Relaxed structures from a DFT study of Be on Ga's site at the intrinsic stacking fault on (111) in GaP (F-43m)

They can include metastable forms, forms that only their symmetry keeps from distorting, and reference structures, such as a clean host or a free molecule. Many lattices were held, and may come from another functional. Learned potentials proposed many of the starting structures, and made any amorphous part.

A periodic cell with the fault and a point defect at one site (1 Be, 95 Ga and 96 P atoms, charge -1), relaxed in r2SCAN:
192
Lattice="11.5961 -6.695 0 0 13.3901 0 0 0 25.2799" pbc="T T T"
P 5.797 -3.347 2.341
P 9.665 -3.348 2.342
P 0.008 0.004 2.324
P 3.859 0.004 2.324
P 7.73 0 2.341
P 1.933 3.339 2.323
P 5.797 3.347 2.343
P 9.665 3.348 2.341
P 0.001 6.693 2.341
P 3.866 6.693 2.341
P 7.733 6.696 2.341
P 1.933 10.044 2.342
Ga 7.731 -4.462 3.128
Ga 1.933 -1.111 3.125
Ga 5.789 -1.11 3.119
Ga 9.663 -1.117 3.128
Ga 0.005 2.229 3.125
Ga 3.861 2.229 3.125
Ga 7.731 2.233 3.128
Ga 1.934 5.568 3.119
Ga 5.8 5.578 3.128
Ga 9.673 5.584 3.119
Ga 0.002 8.926 3.128
Ga 3.864 8.926 3.128
P 7.731 -4.463 5.501
P 1.933 -1.115 5.499
P 5.796 -1.115 5.495
P 9.663 -1.116 5.501
P 0.001 2.231 5.499
P 3.865 2.231 5.499
P 7.731 2.232 5.501
P 1.933 5.576 5.495
P 5.799 5.579 5.501
P 9.666 5.58 5.495
P 0 8.926 5.5
P 3.865 8.926 5.501
Ga 9.665 -5.579 6.289
Ga 3.865 -2.231 6.289
Ga 7.729 -2.23 6.288
Ga 1.933 1.116 6.29
Ga 5.798 1.115 6.289
Ga 9.664 1.116 6.291
Ga 0.001 4.462 6.289
Ga 3.865 4.463 6.289
Ga 7.734 4.465 6.288
Ga 1.933 7.808 6.288
Ga 5.798 7.811 6.291
Ga 0.001 11.159 6.289
P 9.664 -5.579 8.659
P 3.866 -2.232 8.659
P 7.731 -2.231 8.658
P 1.933 1.116 8.659
P 5.798 1.116 8.658
P 9.664 1.116 8.66
P 0 4.463 8.659
P 3.865 4.464 8.659
P 7.732 4.464 8.658
P 1.933 7.81 8.658
P 5.798 7.811 8.66
P 0 11.158 8.659
Ga 5.799 -3.347 9.457
Ga 9.664 -3.347 9.456
Ga 0.001 0 9.458
Ga 3.866 0 9.457
Ga 7.731 0 9.458
Ga 1.933 3.348 9.457
Ga 5.799 3.348 9.455
Ga 9.664 3.348 9.458
Ga 0.001 6.695 9.458
Ga 3.865 6.695 9.458
Ga 7.732 6.695 9.458
Ga 1.933 10.042 9.456
P 5.799 -3.347 11.836
P 9.664 -3.348 11.835
P 0 0 11.835
P 3.866 0 11.835
P 7.731 -0.001 11.836
P 1.933 3.347 11.835
P 5.798 3.347 11.834
P 9.663 3.348 11.836
P 0.001 6.695 11.836
P 3.865 6.695 11.836
P 7.731 6.694 11.836
P 1.933 10.043 11.835
Ga 9.664 -5.579 12.638
Ga 3.865 -2.231 12.639
Ga 7.733 -2.233 12.64
Ga 1.933 1.116 12.638
Ga 5.798 1.116 12.638
Ga 9.664 1.116 12.636
Ga 0 4.463 12.639
Ga 3.865 4.463 12.638
Ga 7.729 4.462 12.639
Ga 1.933 7.813 12.64
Ga 5.798 7.811 12.636
Ga 0 11.159 12.638
P 9.666 -5.58 15.013
P 3.866 -2.23 15.013
P 7.736 -2.234 15.015
P 1.933 1.116 15.012
P 5.797 1.115 15.013
P 9.664 1.116 15.011
P 0.002 4.462 15.013
P 3.865 4.463 15.013
P 7.727 4.461 15.015
P 1.933 7.816 15.015
P 5.799 7.811 15.011
P 0.001 11.16 15.013
Ga 9.67 -3.351 15.82
Ga 5.799 -3.347 15.809
Ga 0.003 0.001 15.817
Ga 3.864 0.001 15.818
Ga 7.731 0 15.808
Ga 1.933 3.346 15.817
Ga 5.793 3.344 15.819
Ga 9.664 3.348 15.808
Ga 0.001 6.695 15.809
Ga 3.866 6.695 15.808
Ga 7.732 6.695 15.808
Ga 1.934 10.049 15.82
P 9.678 -3.356 18.182
P 5.799 -3.347 18.171
P 0.006 0.004 18.175
P 3.859 0.004 18.176
P 7.731 -0.001 18.17
P 1.933 3.34 18.175
P 5.785 3.34 18.182
P 9.663 3.348 18.17
P 0.001 6.695 18.17
P 3.865 6.695 18.17
P 7.731 6.694 18.17
P 1.933 10.059 18.183
Ga 7.735 -4.461 18.962
Ga 1.933 -1.101 19.018
Ga 5.792 -1.111 18.962
Ga 9.664 -1.12 18.961
Ga 0.013 2.224 19.018
Ga 3.853 2.225 19.018
Ga 7.728 2.234 18.961
Ga 1.933 5.571 18.962
Ga 5.799 5.575 18.961
Ga 9.671 5.583 18.962
Ga 0.004 8.929 18.961
Ga 3.862 8.929 18.961
P 7.747 -4.469 21.325
P 5.792 -1.112 21.324
P 9.677 -1.126 21.324
P 7.716 2.226 21.324
P 1.933 5.571 21.324
P 5.786 5.568 21.325
P 9.671 5.583 21.324
P 0.003 8.944 21.324
P 3.863 8.943 21.325
P 1.934 -0.974 21.37
P 0.123 2.161 21.37
P 3.744 2.161 21.37
Ga 9.721 -5.559 22.089
Ga 3.82 -2.193 22.088
Ga 7.728 -2.229 22.097
Be 1.935 1.117 22.103
Ga 5.742 1.136 22.089
Ga 9.664 1.116 22.1
Ga 0.011 4.405 22.088
Ga 3.855 4.404 22.089
Ga 7.736 4.466 22.097
Ga 1.933 7.807 22.097
Ga 5.799 7.811 22.1
Ga 0.047 11.198 22.089
P 1.933 1.116 24.319
P 9.672 -5.581 24.464
P 3.863 -2.223 24.464
P 7.732 -2.232 24.469
P 5.79 1.114 24.465
P 9.664 1.116 24.469
P 0.007 4.457 24.464
P 3.86 4.457 24.465
P 7.731 4.463 24.469
P 1.933 7.811 24.469
P 5.798 7.811 24.469
P 0.003 11.167 24.464
Ga 9.67 -3.351 25.247
Ga 5.791 -3.342 25.246
Ga 0.047 0.027 25.22
Ga 3.819 0.027 25.219
Ga 7.723 0.004 25.247
Ga 1.933 3.293 25.219
Ga 5.793 3.344 25.247
Ga 9.671 3.353 25.247
Ga 0.002 6.686 25.246
Ga 3.865 6.686 25.247
Ga 7.74 6.699 25.247
Ga 1.933 10.049 25.247

A periodic cell with the fault and a point defect at one site (1 Be, 95 Ga and 96 P atoms, charge -1), relaxed in r2SCAN:
192
Lattice="11.5961 -6.695 0 0 13.3901 0 0 0 25.2799" pbc="T T T"
P 0 0.001 2.194
P 9.669 -3.353 2.341
P 5.798 -3.347 2.345
P 3.857 -0.001 2.341
P 7.731 0.001 2.346
P 1.927 3.342 2.341
P 5.798 3.348 2.345
P 9.666 3.357 2.341
P 0 6.697 2.345
P 3.865 6.696 2.346
P 7.74 6.694 2.341
P 1.93 10.052 2.341
Ga 7.736 -4.465 3.124
Ga 1.886 -1.088 3.095
Ga 5.79 -1.111 3.123
Ga 9.665 -1.124 3.123
Ga 0 2.178 3.095
Ga 3.86 2.229 3.124
Ga 7.738 2.238 3.123
Ga 1.932 5.571 3.123
Ga 5.806 5.584 3.123
Ga 9.711 5.607 3.095
Ga 0 8.934 3.124
Ga 3.858 8.933 3.123
P 7.732 -4.463 5.499
P 1.925 -1.111 5.479
P 5.796 -1.114 5.497
P 9.663 -1.117 5.498
P 0 2.224 5.479
P 3.864 2.232 5.499
P 7.732 2.234 5.498
P 1.932 5.578 5.498
P 5.799 5.581 5.497
P 9.671 5.584 5.479
P 0 8.929 5.499
P 3.864 8.928 5.498
Ga 9.668 -5.581 6.281
Ga 3.856 -2.225 6.275
Ga 7.73 -2.232 6.284
Ga 1.928 1.114 6.281
Ga 5.798 1.118 6.284
Ga 9.665 1.116 6.284
Ga 0 4.453 6.275
Ga 3.866 4.463 6.284
Ga 7.74 4.47 6.275
Ga 1.931 7.811 6.284
Ga 5.798 7.813 6.284
Ga 0 11.165 6.281
P 3.863 -2.23 8.65
P 0 4.461 8.65
P 7.733 4.466 8.65
P 9.664 -5.579 8.654
P 7.731 -2.231 8.656
P 1.932 1.116 8.654
P 5.798 1.117 8.656
P 9.663 1.116 8.656
P 3.865 4.464 8.656
P 1.932 7.811 8.656
P 5.798 7.812 8.656
P 0 11.159 8.654
Ga 5.796 -3.345 9.448
Ga 9.664 -3.348 9.45
Ga 3.864 0.001 9.45
Ga 1.932 3.347 9.45
Ga 5.8 3.35 9.448
Ga 9.664 3.349 9.45
Ga 0 6.693 9.448
Ga 7.732 6.696 9.45
Ga 1.932 10.044 9.45
Ga 0 0 9.45
Ga 7.731 0.001 9.451
Ga 3.865 6.696 9.451
P 5.797 -3.347 11.83
P 9.664 -3.347 11.831
P 0 0 11.831
P 3.865 0 11.831
P 7.731 0 11.832
P 1.932 3.348 11.831
P 5.799 3.348 11.83
P 9.663 3.348 11.831
P 0 6.695 11.83
P 3.865 6.695 11.832
P 7.731 6.695 11.831
P 1.933 10.043 11.831
Ga 9.663 -5.579 12.631
Ga 3.865 -2.231 12.632
Ga 7.73 -2.232 12.63
Ga 1.933 1.116 12.631
Ga 5.797 1.117 12.63
Ga 9.664 1.116 12.63
Ga 0 4.464 12.632
Ga 3.865 4.463 12.63
Ga 7.73 4.464 12.632
Ga 1.932 7.811 12.63
Ga 5.798 7.812 12.63
Ga 0 11.158 12.631
P 9.664 -5.578 15.008
P 3.866 -2.231 15.01
P 7.731 -2.231 15.008
P 1.932 1.117 15.009
P 5.797 1.117 15.008
P 9.663 1.117 15.008
P 0 4.466 15.01
P 3.865 4.464 15.008
P 7.73 4.464 15.01
P 1.933 7.812 15.008
P 5.799 7.812 15.008
P 0 11.159 15.008
Ga 5.799 -3.347 15.808
Ga 9.664 -3.347 15.807
Ga 0 0.001 15.807
Ga 3.865 0.001 15.807
Ga 7.731 0.001 15.804
Ga 1.933 3.348 15.806
Ga 5.797 3.348 15.808
Ga 9.664 3.349 15.806
Ga 0 6.698 15.808
Ga 3.866 6.696 15.804
Ga 7.731 6.696 15.807
Ga 1.933 10.044 15.806
P 5.802 -3.349 18.172
P 9.665 -3.348 18.17
P 0 0.001 18.169
P 3.864 0 18.17
P 7.731 0.001 18.168
P 1.931 3.347 18.17
P 5.794 3.346 18.172
P 9.663 3.35 18.17
P 0 6.701 18.172
P 3.865 6.696 18.167
P 7.732 6.695 18.17
P 1.933 10.045 18.17
Ga 7.736 -4.466 18.974
Ga 1.931 -1.114 18.972
Ga 5.798 -1.115 18.963
Ga 9.664 -1.115 18.963
Ga 0 2.23 18.972
Ga 3.86 2.229 18.974
Ga 7.731 2.233 18.964
Ga 1.932 5.58 18.963
Ga 5.798 5.58 18.963
Ga 9.665 5.581 18.972
Ga 0 8.934 18.974
Ga 3.866 8.928 18.963
P 7.745 -4.471 21.338
P 1.926 -1.111 21.331
P 5.798 -1.116 21.326
P 9.664 -1.115 21.326
P 0 2.225 21.331
P 3.851 2.224 21.338
P 7.73 2.233 21.326
P 1.931 5.58 21.326
P 5.798 5.579 21.326
P 9.67 5.584 21.331
P 0 8.944 21.338
P 3.866 8.928 21.326
Ga 3.858 -2.227 22.118
Ga 7.731 -2.235 22.117
Ga 5.794 1.119 22.117
Ga 9.667 1.119 22.117
Ga 0 4.455 22.118
Ga 3.865 4.46 22.117
Ga 7.738 4.469 22.118
Ga 1.929 7.814 22.117
Ga 5.802 7.813 22.117
Ga 9.676 -5.585 22.175
Ga 1.92 1.109 22.175
Ga 0 11.174 22.175
P 9.786 -5.649 24.526
P 3.858 -2.227 24.48
P 7.743 -2.241 24.48
P 1.81 1.046 24.526
P 5.782 1.111 24.48
P 9.666 1.133 24.48
P 0 4.456 24.48
P 3.852 4.453 24.48
P 7.737 4.468 24.48
P 1.93 7.828 24.48
P 5.814 7.806 24.48
P 0 11.301 24.526
Ga 9.674 -3.406 25.245
Ga 3.809 0.021 25.245
Ga 1.922 3.289 25.245
Ga 9.709 3.388 25.245
Ga 7.787 6.716 25.245
Ga 1.886 10.082 25.245
Ga 5.794 -3.344 25.253
Be 0.001 0.001 25.259
Ga 7.731 0.001 25.256
Ga 5.802 3.351 25.253
Ga 0 6.691 25.253
Ga 3.865 6.696 25.255
